Relaxed point defects in Zr2HfNi2 (C2/m)

Each is one defect in a periodic cell, named by the atoms that it adds and removes. Nearby atoms may have rearranged, and its site needn't be the most stable one. Unless it was free, the lattice is the bulk crystal's, which may come from another functional.

One interstitial N atom (Hf10NNi20Zr20), relaxed in r2SCAN with the lattice free:
51
Lattice="-2.9023 0 8.5528 6.3738 8.1891 0.0076 -6.3737 8.1891 -0.0076" pbc="T T T"
Zr 1.716 3.27 0.004
Zr -1.701 6.546 0.002
Zr 4.684 8.187 0.018
Zr -1.701 9.828 0.002
Zr 1.716 13.103 0.004
Ni -0.026 1.682 1.266
Ni -0.028 4.892 1.272
Ni -0.037 8.187 1.268
Ni -0.028 11.482 1.272
Ni -0.026 14.692 1.266
Ni 2.447 4.929 1.985
Ni -3.917 6.572 1.983
Ni 2.428 8.187 1.957
Ni -3.917 9.802 1.983
Ni 2.447 11.445 1.985
Hf -2.176 4.901 2.846
Hf -2.176 11.473 2.846
Hf -2.151 1.596 2.877
Hf -2.159 8.187 2.86
Hf -2.151 14.778 2.877
Zr 0.756 3.275 3.283
Zr 0.726 6.55 3.283
Zr -5.726 8.187 3.277
Zr 0.726 9.824 3.283
Zr 0.756 13.099 3.283
N 4.922 8.187 4.281
Zr -3.66 3.275 5.263
Zr -3.63 6.55 5.263
Zr 2.822 8.187 5.269
Zr -3.63 9.824 5.263
Zr -3.66 13.099 5.263
Hf -0.753 1.596 5.669
Hf -0.728 4.901 5.7
Hf -0.745 8.187 5.686
Hf -0.728 11.473 5.7
Hf -0.753 14.778 5.669
Ni -5.351 4.929 6.561
Ni 1.013 6.572 6.563
Ni -5.332 8.187 6.589
Ni 1.013 9.802 6.563
Ni -5.351 11.445 6.561
Ni -2.878 1.682 7.28
Ni -2.876 4.892 7.274
Ni -2.867 8.187 7.277
Ni -2.876 11.482 7.274
Ni -2.878 14.692 7.28
Zr -4.62 3.271 8.542
Zr -1.203 6.546 8.544
Zr -7.588 8.187 8.528
Zr -1.203 9.828 8.544
Zr -4.62 13.104 8.542
